Relaxed structures: Fm-3m Cu(111) on Pnma GeSe(100)

6 cells of Cu(111) on 2 of GeSe(100), with [1-21] along [001]; the film is strained by +4.6% and +0.0% in the plane and −1.4% along its normal. The learned potential PET-MAD placed the film on the substrate, for up to three pairs of terminations. DFT then relaxed up to 6 Å on each side of the interface, with the rest of the substrate held and the rest of the film rigid, and the same atoms of each slab alone.

The interface (Cu36Ge20Se20), relaxed in r2SCAN+rVV10:
76
Lattice="0 4.5711 0 -7.5709 0 0 0 0 50.4" pbc="T T F"
Ge -4.737 2.819 6.734
Ge -0.952 2.819 6.734
Se -6.628 4.536 6.946
Se -2.842 4.536 6.946
Se -4.734 2.262 9.207
Se -0.948 2.262 9.207
Ge -6.627 0.552 9.423
Ge -2.841 0.552 9.423
Ge -4.732 4.04 12.251
Ge -0.946 4.04 12.251
Se -6.625 2.337 12.518
Se -2.839 2.337 12.518
Se -4.732 0.052 14.747
Se -0.946 0.052 14.747
Ge -6.625 1.754 15.015
Ge -2.839 1.754 15.015
Ge -4.732 2.817 17.703
Ge -0.946 2.817 17.703
Se -6.625 4.519 17.971
Se -2.839 4.519 17.971
Se -4.732 2.234 20.199
Se -0.946 2.234 20.199
Ge -6.625 0.531 20.467
Ge -2.839 0.531 20.467
Ge -4.732 4.04 23.155
Ge -0.946 4.04 23.155
Se -6.625 2.337 23.423
Se -2.839 2.337 23.423
Se -4.732 0.052 25.651
Se -0.946 0.052 25.651
Ge -6.625 1.754 25.919
Ge -2.839 1.754 25.919
Ge -0.948 2.899 28.519
Ge -4.733 2.864 28.6
Se -6.611 4.546 28.83
Se -2.856 4.546 28.83
Se -0.949 2.27 31.124
Se -4.734 2.263 31.291
Ge -6.666 0.556 31.45
Ge -2.804 0.556 31.451
Cu -5.974 2.109 33.719
Cu -3.485 2.108 33.721
Cu -0.945 2.149 33.668
Cu -7.236 4.418 33.716
Cu -2.222 4.417 33.717
Cu -4.729 4.381 33.751
Cu -5.99 0.649 35.728
Cu -3.469 0.648 35.73
Cu -0.944 0.653 35.693
Cu -7.255 2.928 35.692
Cu -4.73 2.928 35.731
Cu -2.205 2.927 35.693
Cu -7.258 1.461 37.734
Cu -4.73 1.462 37.745
Cu -2.201 1.461 37.734
Cu -5.997 3.744 37.734
Cu -3.463 3.743 37.735
Cu -0.945 3.742 37.719
Cu -5.992 2.284 39.741
Cu -3.468 2.284 39.741
Cu -0.945 2.284 39.741
Cu -7.254 4.57 39.741
Cu -4.73 4.57 39.741
Cu -2.207 4.57 39.741
Cu -5.995 0.809 41.743
Cu -3.472 0.809 41.743
Cu -0.948 0.809 41.743
Cu -7.257 3.094 41.743
Cu -4.734 3.094 41.743
Cu -2.21 3.094 41.743
Cu -7.257 1.609 43.73
Cu -4.733 1.609 43.73
Cu -2.209 1.609 43.73
Cu -5.995 3.895 43.73
Cu -3.471 3.895 43.73
Cu -0.948 3.895 43.73

The strained slab of Fm-3m Cu(111) alone (Cu36), relaxed in r2SCAN+rVV10:
36
Lattice="0 4.5711 0 -7.5709 0 0 0 0 23.04" pbc="T T F"
Cu -5.994 2.107 6.512
Cu -3.47 2.106 6.511
Cu -0.947 2.107 6.511
Cu -7.256 4.392 6.511
Cu -4.732 4.392 6.512
Cu -2.209 4.393 6.511
Cu -5.997 0.628 8.499
Cu -3.473 0.629 8.499
Cu -0.949 0.628 8.499
Cu -7.257 2.914 8.499
Cu -4.733 2.914 8.5
Cu -2.21 2.914 8.499
Cu -7.258 1.435 10.517
Cu -4.735 1.435 10.517
Cu -2.211 1.435 10.517
Cu -5.996 3.721 10.517
Cu -3.472 3.721 10.517
Cu -0.948 3.721 10.517
Cu -5.995 2.258 12.524
Cu -3.471 2.258 12.524
Cu -0.948 2.258 12.524
Cu -7.257 4.543 12.524
Cu -4.733 4.543 12.524
Cu -2.21 4.543 12.524
Cu -5.999 0.782 14.525
Cu -3.475 0.782 14.525
Cu -0.951 0.782 14.525
Cu -7.26 3.068 14.525
Cu -4.737 3.068 14.525
Cu -2.213 3.068 14.525
Cu -7.26 1.582 16.512
Cu -4.736 1.582 16.512
Cu -2.212 1.582 16.512
Cu -5.998 3.868 16.512
Cu -3.474 3.868 16.512
Cu -0.951 3.868 16.512
